Relaxed structures: P63/mmc WSe2(0001) on P63mc CdS(0001)A

7 cells of WSe2(0001) on 4 of CdS(0001)A, with [1-540] along [11-20]; the film is strained by −4.9% and −4.9% in the plane and +3.5% along its normal. The learned potential PET-MAD placed the film on the substrate, for up to three pairs of terminations. DFT then relaxed up to 6 Å on each side of the interface, with the rest of the substrate held and the rest of the film rigid, and the same atoms of each slab alone.

The interface (28 Cd, 28 S, 56 Se and 28 W atoms), relaxed in r2SCAN+rVV10:
140
Lattice="8.2985 0 0 -4.1492 7.1867 0 0 0 64" pbc="T T F"
Cd -0.046 2.396 7.582
S 4.141 4.8 8.528
S 1.917 1.288 8.881
S 6.326 1.283 8.873
S -0.015 4.651 8.874
Cd 4.116 2.537 9.544
Cd 2.183 5.931 9.546
Cd -2.21 5.95 9.554
Cd -0.032 2.422 10.283
S 4.149 2.393 12.154
S -2.072 5.99 12.16
S 2.071 5.99 12.157
S 0.004 2.391 12.654
Cd 2.075 1.198 13.078
Cd 6.224 1.198 13.078
Cd 0 4.791 13.078
Cd 4.149 4.791 13.078
S 2.075 1.198 15.618
S 6.224 1.198 15.618
S 0 4.791 15.618
S 4.149 4.791 15.618
Cd 0 2.396 16.458
Cd 4.149 2.396 16.458
Cd -2.075 5.989 16.458
Cd 2.075 5.989 16.458
S 0 2.396 18.999
S 4.149 2.396 18.999
S -2.075 5.989 18.999
S 2.075 5.989 18.999
Cd 2.075 1.198 19.838
Cd 6.224 1.198 19.838
Cd 0 4.791 19.838
Cd 4.149 4.791 19.838
S 2.075 1.198 22.379
S 6.224 1.198 22.379
S 0 4.791 22.379
S 4.149 4.791 22.379
Cd 0 2.396 23.219
Cd 4.149 2.396 23.219
Cd -2.075 5.989 23.219
Cd 2.075 5.989 23.219
S 2.106 5.994 25.708
S -0.006 2.422 25.766
S 4.198 2.408 25.77
S -2.048 5.976 25.758
Cd 2.088 1.209 26.51
Cd 6.251 1.146 26.645
Cd 0.066 4.835 26.63
Cd 4.139 4.824 26.629
S 2.1 1.212 29.082
S 6.271 1.002 29.175
S 0.235 4.925 29.151
S 4.012 4.91 29.151
Cd -0.094 2.502 29.313
Cd 4.313 2.478 29.297
Cd -2.028 5.853 29.349
Se 8.032 0.351 32.525
Se 2.703 1.383 32.544
Se 5.654 2.412 32.536
Se 0.33 3.424 32.534
Se 3.28 4.457 32.536
Se -2.047 5.49 32.533
Se 0.92 6.517 32.521
W 1.508 0.015 34.26
W 4.475 1.035 34.264
W -0.863 2.062 34.258
W 2.104 3.09 34.268
W 5.061 4.12 34.26
W -0.265 5.146 34.251
W 2.692 6.172 34.255
Se 8.03 0.353 35.985
Se 2.698 1.378 35.994
Se 5.66 2.409 35.988
Se 0.321 3.433 35.986
Se 3.289 4.464 35.991
Se -2.042 5.487 35.982
Se 0.919 6.509 35.986
Se 1.512 0.02 39.293
Se 4.476 1.047 39.293
Se -0.859 2.074 39.293
Se 2.105 3.1 39.293
Se 5.069 4.127 39.293
Se -0.266 5.154 39.293
Se 2.697 6.18 39.293
W 8.032 0.363 41.023
W 2.697 1.39 41.023
W 5.661 2.417 41.023
W 0.326 3.443 41.023
W 3.29 4.47 41.023
W -2.045 5.497 41.023
W 0.919 6.523 41.023
Se 1.512 0.021 42.753
Se 4.476 1.048 42.753
Se -0.859 2.075 42.753
Se 2.105 3.101 42.753
Se 5.069 4.128 42.753
Se -0.266 5.155 42.753
Se 2.698 6.181 42.753
Se 8.03 0.363 46.063
Se 2.696 1.39 46.063
Se 5.659 2.416 46.063
Se 0.325 3.443 46.063
Se 3.288 4.47 46.063
Se -2.046 5.496 46.063
Se 0.917 6.523 46.063
W 1.511 0.021 47.792
W 4.474 1.048 47.792
W -0.86 2.074 47.792
W 2.103 3.101 47.792
W 5.067 4.128 47.792
W -0.268 5.154 47.792
W 2.696 6.181 47.792
Se 8.032 0.363 49.522
Se 2.697 1.389 49.522
Se 5.661 2.416 49.522
Se 0.326 3.443 49.522
Se 3.29 4.469 49.522
Se -2.045 5.496 49.522
Se 0.919 6.523 49.522
Se 1.519 0.012 52.893
Se 4.483 1.039 52.893
Se -0.852 2.066 52.893
Se 2.112 3.092 52.893
Se 5.076 4.119 52.893
Se -0.259 5.145 52.893
Se 2.705 6.172 52.893
W 8.039 0.356 54.621
W 2.704 1.383 54.621
W 5.668 2.41 54.621
W 0.333 3.436 54.621
W 3.297 4.463 54.621
W -2.038 5.49 54.621
W 0.926 6.516 54.621
Se 1.523 0.014 56.355
Se 4.487 1.041 56.355
Se -0.848 2.067 56.355
Se 2.116 3.094 56.355
Se 5.079 4.121 56.355
Se -0.255 5.147 56.355
Se 2.708 6.174 56.355

The strained slab of P63/mmc WSe2(0001) alone (56 Se and 28 W atoms), relaxed in r2SCAN+rVV10:
84
Lattice="8.2985 0 0 -4.1492 7.1867 0 0 0 38.4" pbc="T T F"
Se 8.044 0.361 7.281
Se 2.709 1.387 7.28
Se 5.673 2.414 7.281
Se 0.339 3.441 7.281
Se 3.302 4.467 7.281
Se -2.033 5.494 7.28
Se 0.931 6.521 7.28
W 1.522 0.019 9.007
W 4.486 1.045 9.007
W -0.849 2.072 9.007
W 2.115 3.098 9.007
W 5.079 4.125 9.007
W -0.256 5.152 9.007
W 2.708 6.178 9.007
Se 8.044 0.36 10.735
Se 2.71 1.387 10.735
Se 5.673 2.414 10.735
Se 0.339 3.441 10.735
Se 3.302 4.467 10.735
Se -2.032 5.494 10.735
Se 0.931 6.521 10.735
Se 1.516 0.019 14.088
Se 4.48 1.046 14.088
Se -0.855 2.072 14.088
Se 2.109 3.099 14.088
Se 5.073 4.126 14.088
Se -0.262 5.152 14.088
Se 2.702 6.179 14.088
W 8.036 0.362 15.818
W 2.701 1.389 15.818
W 5.665 2.415 15.818
W 0.33 3.442 15.818
W 3.294 4.469 15.818
W -2.041 5.495 15.818
W 0.923 6.522 15.818
Se 1.517 0.02 17.548
Se 4.48 1.046 17.548
Se -0.854 2.073 17.548
Se 2.109 3.1 17.548
Se 5.073 4.127 17.548
Se -0.262 5.153 17.548
Se 2.702 6.18 17.548
Se 8.035 0.361 20.858
Se 2.7 1.388 20.858
Se 5.664 2.415 20.858
Se 0.329 3.441 20.858
Se 3.293 4.468 20.858
Se -2.042 5.495 20.858
Se 0.922 6.522 20.858
W 1.515 0.02 22.587
W 4.479 1.046 22.587
W -0.856 2.073 22.587
W 2.108 3.1 22.587
W 5.072 4.126 22.587
W -0.263 5.153 22.587
W 2.7 6.18 22.587
Se 8.036 0.361 24.317
Se 2.701 1.388 24.317
Se 5.665 2.415 24.317
Se 0.331 3.441 24.317
Se 3.294 4.468 24.317
Se -2.041 5.495 24.317
Se 0.923 6.521 24.317
Se 1.524 0.011 27.688
Se 4.487 1.038 27.688
Se -0.847 2.064 27.688
Se 2.116 3.091 27.688
Se 5.08 4.117 27.688
Se -0.255 5.144 27.688
Se 2.709 6.171 27.688
W 8.043 0.355 29.416
W 2.709 1.382 29.416
W 5.673 2.408 29.416
W 0.338 3.435 29.416
W 3.301 4.462 29.416
W -2.033 5.488 29.416
W 0.93 6.515 29.416
Se 1.527 0.013 31.15
Se 4.491 1.039 31.15
Se -0.844 2.066 31.15
Se 2.12 3.092 31.15
Se 5.084 4.119 31.15
Se -0.251 5.146 31.15
Se 2.713 6.172 31.15

The interface (28 Cd, 28 S, 56 Se and 28 W atoms), relaxed in r2SCAN+rVV10:
140
Lattice="8.2985 0 0 -4.1492 7.1867 0 0 0 64" pbc="T T F"
S 2.058 1.144 7.409
S -0.062 4.819 7.412
S 4.183 4.824 7.413
Cd 0.375 2.621 8.394
Cd 3.745 2.622 8.389
Cd 2.059 5.546 8.389
Cd -2.087 5.992 8.37
S -0.014 2.397 10.884
S 4.146 2.396 10.881
S -2.083 5.993 10.935
S 2.067 5.999 10.88
Cd 2.066 1.191 11.717
Cd 6.214 1.201 11.716
Cd -0.017 4.802 11.716
Cd 4.15 4.799 11.716
S 2.075 1.198 14.258
S 6.224 1.198 14.258
S 0 4.791 14.258
S 4.149 4.791 14.258
Cd 0 2.396 15.097
Cd 4.149 2.396 15.097
Cd -2.075 5.989 15.097
Cd 2.075 5.989 15.097
S 0 2.396 17.638
S 4.149 2.396 17.638
S -2.075 5.989 17.638
S 2.075 5.989 17.638
Cd 2.075 1.198 18.478
Cd 6.224 1.198 18.478
Cd 0 4.791 18.478
Cd 4.149 4.791 18.478
S 2.075 1.198 21.018
S 6.224 1.198 21.018
S 0 4.791 21.018
S 4.149 4.791 21.018
Cd 0 2.396 21.858
Cd 4.149 2.396 21.858
Cd -2.075 5.989 21.858
Cd 2.075 5.989 21.858
S 0 2.396 24.399
S 4.149 2.396 24.399
S -2.075 5.989 24.399
S 2.075 5.989 24.399
Cd 2.073 1.221 25.145
Cd 0.018 4.781 25.138
Cd 4.128 4.781 25.145
Cd 6.221 1.199 25.506
S 0.007 4.766 27.643
S 2.09 1.191 27.65
S 4.144 4.794 27.652
Cd -2.064 5.977 27.888
S 6.225 1.19 28.218
Cd 0.182 2.471 28.808
Cd 3.988 2.498 28.81
Cd 2.066 5.781 28.81
S 2.078 3.581 30.185
Se -0.289 0.832 32.795
Se 2.678 1.842 32.813
Se 5.634 2.891 32.796
Se 0.281 3.918 32.814
Se 3.277 4.956 32.813
Se -2.071 5.968 32.807
Se 0.89 6.991 32.795
W 3.269 0.141 34.541
W 6.229 1.175 34.522
W 0.895 2.203 34.524
W 3.857 3.229 34.524
W -1.484 4.257 34.541
W 1.488 5.282 34.524
W 4.456 6.316 34.541
Se -0.295 0.843 36.257
Se 2.671 1.862 36.255
Se 5.628 2.88 36.256
Se 0.302 3.913 36.255
Se 3.263 4.94 36.255
Se -2.071 5.967 36.271
Se 0.902 6.992 36.257
Se 1.476 0.496 39.681
Se 4.439 1.523 39.681
Se -0.895 2.549 39.681
Se 2.068 3.576 39.681
Se 5.032 4.603 39.681
Se -0.303 5.629 39.681
Se 2.661 6.656 39.681
W 3.253 0.153 41.411
W 6.217 1.18 41.411
W 0.882 2.207 41.411
W 3.846 3.233 41.411
W -1.489 4.26 41.411
W 1.475 5.287 41.411
W 4.438 6.313 41.411
Se 1.475 0.497 43.141
Se 4.439 1.523 43.141
Se -0.896 2.55 43.141
Se 2.068 3.577 43.141
Se 5.031 4.603 43.141
Se -0.303 5.63 43.141
Se 2.66 6.657 43.141
Se 3.253 0.152 46.452
Se 6.216 1.179 46.452
Se 0.882 2.205 46.452
Se 3.845 3.232 46.452
Se -1.489 4.259 46.452
Se 1.474 5.286 46.452
Se 4.438 6.312 46.452
W 1.474 0.495 48.181
W 4.438 1.522 48.181
W -0.897 2.548 48.181
W 2.067 3.575 48.181
W 5.031 4.602 48.181
W -0.304 5.628 48.181
W 2.66 6.655 48.181
Se 3.254 0.153 49.91
Se 6.217 1.18 49.91
Se 0.883 2.207 49.91
Se 3.846 3.233 49.91
Se -1.488 4.26 49.91
Se 1.475 5.287 49.91
Se 4.439 6.313 49.91
Se 1.486 0.498 53.281
Se 4.45 1.525 53.281
Se -0.885 2.551 53.281
Se 2.079 3.578 53.281
Se 5.043 4.605 53.281
Se -0.292 5.631 53.281
Se 2.672 6.658 53.281
W 3.263 0.157 55.009
W 6.226 1.183 55.009
W 0.892 2.21 55.009
W 3.855 3.237 55.009
W -1.479 4.263 55.009
W 1.484 5.29 55.009
W 4.448 6.317 55.009
Se 1.487 0.502 56.744
Se 4.45 1.529 56.744
Se -0.884 2.555 56.744
Se 2.079 3.582 56.744
Se 5.043 4.609 56.744
Se -0.292 5.635 56.744
Se 2.672 6.662 56.744
